Relaxed structures from a DFT study of these cases:
- Mg in place of one Mo atom in the top plane of the Mo(110) surface
- Mg in place of one Mo atom 2.1 Å below the Mo(110) surface
- Mg in place of one Mo atom 4.4 Å below the Mo(110) surface

They can include metastable forms, forms that only their symmetry keeps from distorting, and reference structures, such as a clean host or a free molecule. Many lattices were held, and may come from another functional. Learned potentials proposed many of the starting structures, and made any amorphous part.

A slab (1 Mg and 47 Mo atoms), relaxed in rev-vdW-DF2 with the first 16 atoms held:
48
Lattice="7.7127 0 0 -2.5709 7.2716 0 0 0 24.6" pbc="T T F"
Mo 0 0 5.5
Mo 2.571 0.909 5.5
Mo 5.142 1.818 5.5
Mo 0 2.727 5.5
Mo 2.571 3.636 5.5
Mo 5.142 4.545 5.5
Mo 0 5.454 5.5
Mo 2.571 6.363 5.5
Mo 3.856 0 7.727
Mo 6.427 0.909 7.727
Mo 1.286 1.818 7.727
Mo 3.856 2.727 7.727
Mo -1.286 3.636 7.727
Mo 1.286 4.545 7.727
Mo 3.856 5.454 7.727
Mo -1.286 6.363 7.727
Mo 2.571 0.909 9.947
Mo 0 2.727 9.947
Mo 0 -0.001 9.958
Mo 5.142 1.818 9.965
Mo 2.571 3.636 9.958
Mo 5.139 4.546 9.961
Mo 0 5.454 9.965
Mo 2.574 6.361 9.961
Mo 6.432 0.91 12.181
Mo 1.286 1.818 12.19
Mo 3.852 2.726 12.181
Mo 6.422 3.639 12.19
Mo 1.286 4.54 12.181
Mo 3.856 5.454 12.184
Mo -1.286 6.367 12.181
Mo 1.291 7.268 12.19
Mo 2.565 0.913 14.396
Mo 5.142 1.818 14.418
Mo 0.007 2.722 14.396
Mo 2.587 3.658 14.447
Mo 5.145 4.543 14.415
Mo 0 5.454 14.418
Mo 2.568 6.365 14.415
Mo 5.126 7.249 14.447
Mo 6.463 1.029 16.515
Mo 3.822 2.607 16.515
Mo 1.184 4.471 16.515
Mo -1.184 6.436 16.515
Mo 1.285 1.818 16.578
Mo 6.387 3.664 16.563
Mo 1.325 7.243 16.563
Mg 3.856 5.454 17.067

A slab (1 Mg and 47 Mo atoms), relaxed in rev-vdW-DF2 with the first 16 atoms held:
48
Lattice="7.7127 0 0 -2.5709 7.2716 0 0 0 24.6" pbc="T T F"
Mo 0 0 5.5
Mo 2.571 0.909 5.5
Mo 5.142 1.818 5.5
Mo 0 2.727 5.5
Mo 2.571 3.636 5.5
Mo 5.142 4.545 5.5
Mo 0 5.454 5.5
Mo 2.571 6.363 5.5
Mo 3.856 0 7.727
Mo 6.427 0.909 7.727
Mo 1.286 1.818 7.727
Mo 3.856 2.727 7.727
Mo -1.286 3.636 7.727
Mo 1.286 4.545 7.727
Mo 3.856 5.454 7.727
Mo -1.286 6.363 7.727
Mo 2.571 0.909 9.952
Mo 5.146 1.82 9.953
Mo 0 2.727 9.963
Mo 2.572 3.64 9.953
Mo 5.142 4.545 9.972
Mo -0.001 5.449 9.953
Mo 2.572 6.362 9.963
Mo 5.138 7.269 9.953
Mo 1.263 1.834 12.147
Mo 1.308 7.256 12.147
Mo 6.427 0.909 12.185
Mo 3.848 2.715 12.204
Mo 6.422 3.64 12.175
Mo 1.286 4.545 12.185
Mo 3.862 5.45 12.175
Mo -1.277 6.374 12.204
Mg 2.571 0.909 14.415
Mo 5.178 1.845 14.432
Mo 0.016 2.716 14.441
Mo 2.584 3.679 14.432
Mo 5.142 4.545 14.426
Mo -0.014 5.411 14.432
Mo 2.555 6.374 14.441
Mo 5.107 7.245 14.432
Mo 3.834 2.695 16.49
Mo -1.263 6.395 16.49
Mo 6.428 0.91 16.566
Mo 1.2 1.877 16.624
Mo 6.408 3.649 16.606
Mo 1.286 4.545 16.565
Mo 3.875 5.441 16.606
Mo 1.37 7.212 16.624

A slab (1 Mg and 47 Mo atoms), relaxed in rev-vdW-DF2 with the first 16 atoms held:
48
Lattice="7.7127 0 0 -2.5709 7.2716 0 0 0 24.6" pbc="T T F"
Mo 0 0 5.5
Mo 2.571 0.909 5.5
Mo 5.142 1.818 5.5
Mo 0 2.727 5.5
Mo 2.571 3.636 5.5
Mo 5.142 4.545 5.5
Mo 0 5.454 5.5
Mo 2.571 6.363 5.5
Mo 3.856 0 7.727
Mo 6.427 0.909 7.727
Mo 1.286 1.818 7.727
Mo 3.856 2.727 7.727
Mo -1.286 3.636 7.727
Mo 1.286 4.545 7.727
Mo 3.856 5.454 7.727
Mo -1.286 6.363 7.727
Mo 2.543 0.929 9.921
Mo -0.01 2.734 9.943
Mo 5.152 4.538 9.943
Mo 2.599 6.343 9.921
Mo 0 0 9.962
Mo 5.129 1.799 9.986
Mo 2.571 3.636 9.962
Mo 0.013 5.473 9.986
Mg 3.857 0 12.178
Mo 6.468 0.937 12.183
Mo 1.299 1.809 12.184
Mo 3.869 2.775 12.183
Mo -1.285 3.636 12.18
Mo 1.273 4.497 12.183
Mo 3.843 5.463 12.184
Mo -1.326 6.335 12.183
Mo 0 0 14.429
Mo 5.132 1.805 14.397
Mo -0.007 2.733 14.443
Mo 2.571 3.636 14.428
Mo 5.15 4.54 14.443
Mo 0.01 5.467 14.396
Mo 2.548 0.925 14.458
Mo 2.594 6.347 14.458
Mo -1.287 3.637 16.53
Mo 3.855 0.001 16.565
Mo 6.42 0.904 16.552
Mo 1.299 1.808 16.555
Mo 3.851 2.721 16.552
Mo 1.288 4.554 16.552
Mo 3.84 5.466 16.555
Mo -1.28 6.37 16.552
